Relaxed crystal structures

MgAl2SiN4 (I-42m), relaxed in r2SCANh:
{"group": "I-42m", "cell": {"a": 4.457, "c": 8.396}, "sites": [["Mg", "2a", 0, 0, 0], ["Al", "4d", 0, 0.5, 0.25], ["Si", "2b", 0, 0, 0.5], ["N", "8i", 0.2209, 0.2209, 0.3737]]}
